Relaxed crystal structures

Ba3Ti3O6(BO3)2 (P-62m), relaxed in PBE:
{"group": "P-62m", "cell": {"a": 8.866, "c": 3.841}, "sites": [["Ba", "3f", 0.4049, 0, 0], ["Ti", "3g", 0.7657, 0, 0.5], ["B", "2d", "1/3", "2/3", 0.5], ["O", "3f", 0.7366, 0, 0], ["O", "3g", 0.1858, 0, 0.5], ["O", "6k", 0.184, 0.6779, 0.5]]}

Lu2O3 (R-3c), relaxed in PBE:
{"group": "R-3c", "cell": {"a": 5.673, "c": 15.004}, "sites": [["Lu", "12c", 0, 0, 0.3572], ["O", "18e", 0.295, 0, 0.25]]}

BaLaScO4 (I4mm), relaxed in PBE:
{"group": "I4mm", "cell": {"a": 4.109, "c": 12.94}, "sites": [["Sc", "2a", 0, 0, 0], ["La", "2a", 0, 0, 0.361], ["Ba", "2a", 0, 0, 0.6471], ["O", "2a", 0, 0, 0.179], ["O", "2a", 0, 0, 0.8367], ["O", "4b", 0, 0.5, 0.9883]]}

Ba2Y2Sc4O11 (Amm2), relaxed in PBE:
{"group": "Amm2", "cell": {"a": 8.24, "b": 8.066, "c": 8.061}, "sites": [["Ba", "4d", 0, 0.2453, 0], ["Y", "4e", 0.5, 0.2335, 0.4779], ["Sc", "4c", 0.2419, 0, 0.2422], ["Sc", "4c", 0.2691, 0, 0.7531], ["O", "2a", 0, 0, 0.2877], ["O", "2a", 0, 0, 0.709], ["O", "2b", 0.5, 0, 0.8749], ["O", "4c", 0.2029, 0, 0.9966], ["O", "4c", 0.3329, 0, 0.4891], ["O", "8f", 0.3221, 0.2408, 0.2322]]}

BaSrHf2O6 (I-42m), relaxed in PBE:
{"group": "I-42m", "cell": {"a": 5.864, "c": 8.399}, "sites": [["Ba", "2a", 0, 0, 0], ["Sr", "2b", 0, 0, 0.5], ["Hf", "4d", 0, 0.5, 0.25], ["O", "4c", 0, 0.5, 0], ["O", "8i", 0.2098, 0.2098, 0.2595]]}
